Relaxed crystal structures

NbNi (R-3m), relaxed in r2SCAN+rVV10:
{"group": "R-3m", "cell": {"a": 4.861, "c": 52.959}, "sites": [["Nb", "3a", 0, 0, 0], ["Nb", "6c", 0, 0, 0.0843], ["Nb", "6c", 0, 0, 0.1726], ["Nb", "6c", 0, 0, 0.2246], ["Nb", "6c", 0, 0, 0.2737], ["Nb", "6c", 0, 0, 0.3269], ["Nb", "6c", 0, 0, 0.4182], ["Ni", "3b", 0, 0, 0.5], ["Ni", "18h", 0.1641, 0.8359, 0.6269], ["Ni", "18h", 0.1669, 0.8331, 0.1293]]}

NbNi (Pmma), relaxed in r2SCAN+rVV10:
{"group": "Pmma", "cell": {"a": 4.381, "b": 2.685, "c": 4.746}, "sites": [["Nb", "2f", 0.25, 0.5, 0.8032], ["Ni", "2e", 0.25, 0, 0.331]]}

NbIn (I4/mmm), relaxed in r2SCAN+rVV10:
{"group": "I4/mmm", "cell": {"a": 9.94, "c": 3.411}, "sites": [["Nb", "8i", 0.3424, 0, 0], ["In", "8h", 0.3416, 0.3416, 0]]}

NbCu (Cmcm), relaxed in r2SCAN+rVV10:
{"group": "Cmcm", "cell": {"a": 2.6, "b": 10.565, "c": 4.274}, "sites": [["Nb", "4c", 0, 0.1689, 0.25], ["Cu", "4c", 0, 0.4375, 0.25]]}

NbCu (P4/nmm), relaxed in r2SCAN+rVV10:
{"group": "P4/nmm", "origin": 2, "cell": {"a": 3.26, "c": 5.659}, "sites": [["Nb", "2c", 0.25, 0.25, 0.6398], ["Cu", "2c", 0.25, 0.25, 0.1079]]}

NbCu (Pmmn), relaxed in r2SCAN+rVV10:
{"group": "Pmmn", "origin": 2, "cell": {"a": 2.941, "b": 3.541, "c": 5.752}, "sites": [["Nb", "2a", 0.25, 0.25, 0.6431], ["Cu", "2a", 0.25, 0.25, 0.1068]]}

TaNb (Cmmm), relaxed in r2SCAN+rVV10:
{"group": "Cmmm", "cell": {"a": 3.292, "b": 4.666, "c": 4.658}, "sites": [["Ta", "2a", 0, 0, 0], ["Nb", "2c", 0.5, 0, 0.5]]}

NbIn (P4/mmm), relaxed in r2SCAN+rVV10:
{"group": "P4/mmm", "cell": {"a": 2.933, "c": 4.472}, "sites": [["Nb", "1a", 0, 0, 0], ["In", "1d", 0.5, 0.5, 0.5]]}
